Cubic Rb2PoCl6 from first principles

The starting structure is a guess, made by putting other elements into another crystal's structure, with its cell estimated from like compounds, by learned potentials and a fit to DFT's volumes.

We optimised the atoms and lattice with plane-wave r2SCAN in our DFT code, keeping the symmetry. We then ran the hybrid HSE06 (our DFT code) on the result. For comparison we relaxed it with PBEsol (VASP).

Computing times, on virtual CPUs of a shared AMD EPYC server
Method | k-points | One run
r2SCAN (our DFT code) | 5×5×5 | 40 s on 1 CPU
PBEsol (VASP) | 5×5×5 | not given
r2SCAN+SOC (our DFT code) | 5×5×5 | 60 s on 2 CPUs
MS-B86bl (VASP) | 5×5×5 | not given
HSE06 (our DFT code) | 3×3×3 | 46 s on 2 CPUs
HISS (our DFT code) | 3×3×3 | 44 s on 2 CPUs
HSE06+BSE (VASP) | 4×4×4 | not given
One run is the wall time to compute the 9-atom cell from scratch, at fixed geometry with those k-points, plus any analysis of its bands, orbitals and charges, which differs between methods. The time of a method with +BSE in its name includes its semilocal bands and screening, but not the run whose gap it borrows.

Spin-orbit coupling splits the 6p bands of Po by 2 eV or more, so the gaps, masses and densities of states of a method without it are rough.

Property | r2SCAN | HSE06 | PBEsol
Band gap (eV) | 3.53 | 4.03 | 3.11
Formation energy (eV/atom) | −1.574 | n/a | −1.396
Volume per atom (Å³) | 31.39 | n/a | 30.42
Bulk modulus (GPa) | n/a | n/a | 13
Harmonic-mean electron mass (m_e) | 0.616 | n/a | 0.564

In r2SCAN the gap is indirect; the valence edge is mainly Cl p; the conduction edge is mainly Po p and Cl p. r2SCAN+SOC in our DFT code disagrees on the harmonic-mean electron mass, giving 1.463 m_e. PBEsol+SOC in our DFT code disagrees on the harmonic-mean electron mass, giving 1.258 m_e. Excitons were added by the Bethe-Salpeter equation (HSE06+BSE, in VASP), on r2SCAN bands moved rigidly to the gap of HSE06. In tests, such excitons' binding energies lay 10 to 90% above those of published calculations. The ions are held still. In a polar crystal their screening weakens the real binding, at times severalfold if it is well under 1 eV. The equation's k-mesh and limited bands can put its refractive index 5% off, or 10% near the absorption edge. HSE06's gap is often 1 to 3 eV too narrow in a wide-gap crystal, and about 1 eV in a thin film, which puts the excitons too low by as much, and an index up to 15% too high. In HSE06+BSE, the lowest direct exciton's binding energy is 1.12 eV, the lowest bright exciton's energy is 3.13 eV and the mean refractive index at 589 nm is 2.02. The binding energy counts from the smallest direct gap, and that exciton is bright.

At 0 K, r2SCAN finds it unstable, with imaginary vibration at the zone centre (down to 26i cm⁻¹).

The crystal is cubic (Fm-3m). Its primitive cell in POSCAR format:
Rb2PoCl6
1.0
0 5.2077 5.2077
5.2077 0 5.2077
5.2077 5.2077 0
Cl Rb Po
6 2 1
Direct
0.7499 0.2501 0.2501
0.2501 0.7499 0.7499
0.2501 0.7499 0.2501
0.7499 0.2501 0.7499
0.2501 0.2501 0.7499
0.7499 0.7499 0.2501
0.25 0.25 0.25
0.75 0.75 0.75
0 0 0